Relaxed structures: P-3m1 BaMg2As2(10-11) on Pnma BaH2(011)

3 cells of BaMg2As2(10-11) on 2 of BaH2(011), with [01-1-1] along [11-1]; the film is strained by +2.4% and +0.7% in the plane and −0.4% along its normal. The learned potential PET-MAD placed the film on the substrate, for up to three pairs of terminations. DFT then relaxed up to 6 Å on each side of the interface, with the rest of the substrate held and the rest of the film rigid, and the same atoms of each slab alone.

The interface (42 As, 61 Ba, 80 H and 42 Mg atoms), relaxed in r2SCAN+rVV10:
225
Lattice="6.7464 8.8484 0 -6.7464 8.8484 0 0 0 56" pbc="T T F"
H -0.458 4.466 7.616
H -2.91 8.902 7.631
H 3.836 8.902 7.631
H -0.458 13.315 7.616
H 0.981 7.066 8.175
H -4.346 11.489 8.174
H 2.4 11.489 8.174
H 0.981 15.914 8.175
Ba -1.8 2.368 8.352
Ba -1.565 6.793 8.354
Ba -1.8 11.216 8.352
Ba -1.565 15.641 8.354
Ba 1.622 4.83 9.325
Ba -4.991 9.256 9.326
Ba 1.756 9.256 9.326
Ba 1.622 13.678 9.325
H -2.546 4.601 9.439
H -0.822 9.03 9.436
H 5.925 9.03 9.436
H -2.546 13.449 9.439
H 0.107 2.832 10.453
H -3.482 7.255 10.45
H 3.264 7.255 10.45
H 0.107 11.68 10.453
H -0.275 6.338 10.925
H -3.102 10.765 10.928
H 3.645 10.765 10.928
H -0.276 15.186 10.925
H 2.341 4.601 11.836
H -5.714 9.024 11.835
H 1.032 9.024 11.835
H 2.341 13.449 11.836
Ba -1.803 4.293 11.982
Ba -1.569 8.719 11.982
Ba 5.177 8.719 11.982
Ba -1.803 13.142 11.982
Ba 1.619 2.419 12.99
Ba -4.992 6.843 12.99
Ba 1.754 6.843 12.99
Ba 1.619 11.267 12.99
H -0.982 2.114 13.151
H -2.391 6.538 13.151
H 4.355 6.538 13.151
H -0.982 10.963 13.151
H 0.199 4.792 14.072
H -3.572 9.216 14.072
H 3.174 9.216 14.072
H 0.199 13.64 14.072
H -0.199 8.277 14.567
H -3.174 12.701 14.567
H 3.572 12.701 14.567
H -0.199 17.125 14.567
H 0.982 2.106 15.488
H -4.355 6.53 15.488
H 2.391 6.53 15.488
H 0.982 10.954 15.488
Ba -1.754 6.226 15.649
Ba -1.619 10.65 15.649
Ba 5.127 10.65 15.649
Ba -1.754 15.074 15.649
Ba 1.619 4.344 16.641
Ba -4.992 8.768 16.641
Ba 1.754 8.768 16.641
Ba 1.619 13.192 16.641
H -0.982 4.039 16.802
H -2.391 8.464 16.802
H 4.355 8.464 16.802
H -0.982 12.888 16.802
H 0.199 6.717 17.723
H -3.572 11.141 17.723
H 3.174 11.141 17.723
H 0.199 15.565 17.723
H -0.199 1.354 18.218
H -3.174 5.778 18.218
H 3.572 5.778 18.218
H -0.199 10.202 18.218
H 0.982 4.031 19.139
H -4.355 8.456 19.139
H 2.391 8.456 19.139
H 0.982 12.88 19.139
Ba -1.619 3.727 19.299
Ba -1.754 8.151 19.299
Ba 4.992 8.151 19.299
Ba -1.619 12.575 19.299
Ba 1.656 6.252 20.3
Ba -5.012 10.684 20.287
Ba 1.809 10.745 20.341
Ba 1.544 15.098 20.292
H -0.909 5.972 20.356
H -2.405 10.418 20.38
H 4.392 10.364 20.54
H -1.113 14.818 20.591
H 3.15 13.12 21.207
H 0.182 8.717 21.328
H -6.553 8.616 21.419
H -3.527 13.005 21.499
H -3.206 7.645 21.62
H -0.194 3.213 21.829
H -0.155 12.274 21.871
H 3.541 7.684 22.037
Ba -1.731 5.584 22.739
H 0.791 5.932 22.758
Ba -1.694 10.31 22.779
H -4.222 10.466 22.774
H 1.019 14.733 22.872
H 2.394 10.408 22.99
Ba 5.028 9.928 23.053
Ba -1.676 14.46 23.157
H -2.373 3.379 23.829
Ba -4.83 8.178 23.774
Ba 1.182 8.262 23.831
H -1.592 8.004 23.947
Ba 1.649 3.763 23.974
Ba 1.906 12.744 24.242
H -2.545 12.146 24.372
H -0.389 16.223 24.53
H 0.37 1.528 24.577
H -3.371 6.143 24.602
H 2.545 6.229 24.649
H 0.288 10.603 24.861
Mg -2.46 6.678 26.222
Mg -0.199 15.808 26.4
Mg 2.206 6.541 26.509
Ba -2.196 10.645 26.874
As -0.102 7.829 26.951
As -4.594 8.124 27.014
As 4.257 8.107 27.002
Ba -0.205 1.727 27.169
As -0.092 13.257 27.214
As -2.489 4.193 27.331
Ba 1.997 10.457 27.264
As 2.117 4.104 27.406
Mg -0.208 5.436 28.173
Mg -2.339 14.365 28.197
Mg 2.12 14.451 28.192
Mg -0.171 8.392 29.595
Mg -4.619 8.535 29.628
Mg 4.332 8.5 29.645
As -2.354 9.809 30.346
As -0.158 0.947 30.409
As 2.06 9.784 30.407
Ba -2.415 3.497 30.6
Ba 2.115 3.459 30.6
Ba -0.149 12.35 30.574
As -0.157 5.989 30.833
As 4.351 6.031 30.818
As 2.094 14.899 30.834
Mg -2.401 7.341 31.596
Mg 2.097 7.341 31.596
Mg -0.152 16.19 31.596
Mg -0.152 1.412 33.054
Mg -2.401 10.26 33.054
Mg 2.097 10.26 33.054
As -4.649 11.568 33.844
As -0.152 11.568 33.844
As 4.346 11.568 33.844
Ba -0.152 5.26 34.046
Ba -2.401 14.108 34.046
Ba 2.096 14.108 34.046
As -2.4 7.804 34.252
As 2.098 7.804 34.252
As -0.151 16.652 34.252
Mg -4.649 9.115 35.043
Mg -0.152 9.115 35.043
Mg 4.346 9.115 35.043
Mg -2.401 3.185 36.5
Mg 2.097 3.185 36.5
Mg -0.152 12.033 36.5
As -0.152 4.493 37.291
As -2.401 13.341 37.291
As 2.097 13.341 37.291
Ba -2.401 7.034 37.493
Ba 2.096 7.033 37.493
Ba -0.152 15.882 37.493
As -4.649 9.577 37.699
As -0.151 9.578 37.699
As 4.346 9.577 37.699
Mg -0.152 2.04 38.49
Mg -2.401 10.888 38.49
Mg 2.097 10.888 38.49
Mg -0.152 4.958 39.947
Mg -2.401 13.807 39.947
Mg 2.097 13.807 39.947
As -2.401 6.266 40.737
As 2.097 6.266 40.737
As -0.152 15.114 40.737
Ba -4.65 8.807 40.939
Ba -0.152 8.807 40.939
Ba 4.345 8.807 40.939
As -0.151 2.502 41.145
As -2.4 11.351 41.145
As 2.098 11.351 41.145
Mg -2.401 3.813 41.937
Mg 2.097 3.813 41.937
Mg -0.152 12.661 41.937
Mg -2.401 6.732 43.394
Mg 2.097 6.732 43.394
Mg -0.152 15.58 43.394
As -4.65 8.039 44.141
As -0.152 8.039 44.141
As 4.346 8.039 44.141
Ba -0.153 1.741 44.373
Ba -2.401 10.589 44.373
Ba 2.096 10.589 44.373
As -2.401 4.283 44.635
As 2.096 4.283 44.635
As -0.153 13.131 44.635
Mg -0.151 5.607 45.391
Mg -2.4 14.456 45.391
Mg 2.097 14.456 45.391
Mg -4.647 8.601 46.746
Mg -0.149 8.601 46.746
Mg 4.348 8.601 46.746
As -0.15 0.989 47.602
As -2.399 9.838 47.602
As 2.099 9.838 47.602
Ba -2.398 3.475 47.901
Ba 2.1 3.475 47.901
Ba -0.149 12.324 47.901
As -0.149 6.06 48.045
As 4.348 6.06 48.045
As 2.1 14.909 48.045
Mg -2.399 7.349 48.404
Mg 2.099 7.349 48.404
Mg -0.15 16.198 48.404

The strained slab of P-3m1 BaMg2As2(10-11) alone (42 As, 21 Ba and 42 Mg atoms), relaxed in r2SCAN+rVV10:
105
Lattice="6.7464 8.8484 0 -6.7464 8.8484 0 0 0 35.84" pbc="T T F"
Mg -2.409 6.705 7.025
Mg 2.088 6.705 7.025
Mg -0.16 15.553 7.025
As -4.658 7.997 7.37
As -0.161 7.997 7.37
As 4.337 7.997 7.37
Ba -0.16 1.711 7.529
Ba -2.409 10.559 7.529
Ba 2.088 10.559 7.529
As -2.409 4.209 7.802
As 2.089 4.209 7.802
As -0.16 13.057 7.802
Mg -0.16 5.457 8.657
Mg -2.409 14.305 8.657
Mg 2.089 14.305 8.657
Mg -4.657 8.452 10.029
Mg -0.159 8.452 10.029
Mg 4.338 8.452 10.029
As -0.159 0.932 10.786
As -2.408 9.781 10.786
As 2.089 9.781 10.786
Ba -2.409 3.463 11.039
Ba 2.089 3.463 11.04
Ba -0.16 12.312 11.04
As -0.159 6.017 11.271
As 4.339 6.017 11.271
As 2.09 14.865 11.271
Mg -2.407 7.324 12.023
Mg 2.09 7.324 12.023
Mg -0.158 16.172 12.023
Mg -0.159 1.394 13.481
Mg -2.408 10.243 13.481
Mg 2.09 10.243 13.481
As -4.656 11.55 14.271
As -0.159 11.55 14.271
As 4.339 11.55 14.271
Ba -0.159 5.243 14.473
Ba -2.408 14.091 14.473
Ba 2.09 14.091 14.473
As -2.407 7.787 14.679
As 2.091 7.787 14.679
As -0.158 16.635 14.679
Mg -4.656 9.097 15.47
Mg -0.158 9.097 15.47
Mg 4.339 9.097 15.47
Mg -2.408 3.168 16.928
Mg 2.09 3.168 16.928
Mg -0.159 12.016 16.928
As -0.159 4.475 17.718
As -2.407 13.324 17.718
As 2.09 13.324 17.718
Ba -2.408 7.016 17.92
Ba 2.09 7.016 17.92
Ba -0.159 15.864 17.92
As -4.655 9.56 18.126
As -0.158 9.56 18.126
As 4.34 9.56 18.126
Mg -0.159 2.022 18.917
Mg -2.407 10.871 18.917
Mg 2.09 10.871 18.917
Mg -0.159 4.941 20.374
Mg -2.407 13.789 20.374
Mg 2.09 13.789 20.374
As -2.407 6.249 21.165
As 2.09 6.249 21.165
As -0.159 15.097 21.165
Ba -4.657 8.79 21.367
Ba -0.159 8.79 21.367
Ba 4.338 8.79 21.367
As -0.158 2.485 21.573
As -2.407 11.334 21.573
As 2.091 11.333 21.573
Mg -2.407 3.796 22.364
Mg 2.09 3.796 22.364
Mg -0.159 12.644 22.364
Mg -2.408 6.715 23.821
Mg 2.09 6.714 23.821
Mg -0.159 15.563 23.821
As -4.656 8.021 24.568
As -0.159 8.021 24.568
As 4.339 8.021 24.568
Ba -0.159 1.723 24.8
Ba -2.408 10.572 24.8
Ba 2.09 10.572 24.8
As -2.408 4.265 25.062
As 2.09 4.265 25.062
As -0.159 13.114 25.062
Mg -0.158 5.59 25.818
Mg -2.407 14.438 25.818
Mg 2.091 14.438 25.818
Mg -4.654 8.584 27.173
Mg -0.156 8.584 27.173
Mg 4.341 8.584 27.173
As -0.157 0.972 28.029
As -2.406 9.82 28.029
As 2.092 9.82 28.029
Ba -2.405 3.458 28.328
Ba 2.093 3.458 28.328
Ba -0.156 12.307 28.328
As -0.156 6.043 28.472
As 4.342 6.043 28.472
As 2.093 14.892 28.472
Mg -2.405 7.332 28.831
Mg 2.092 7.332 28.831
Mg -0.156 16.18 28.831
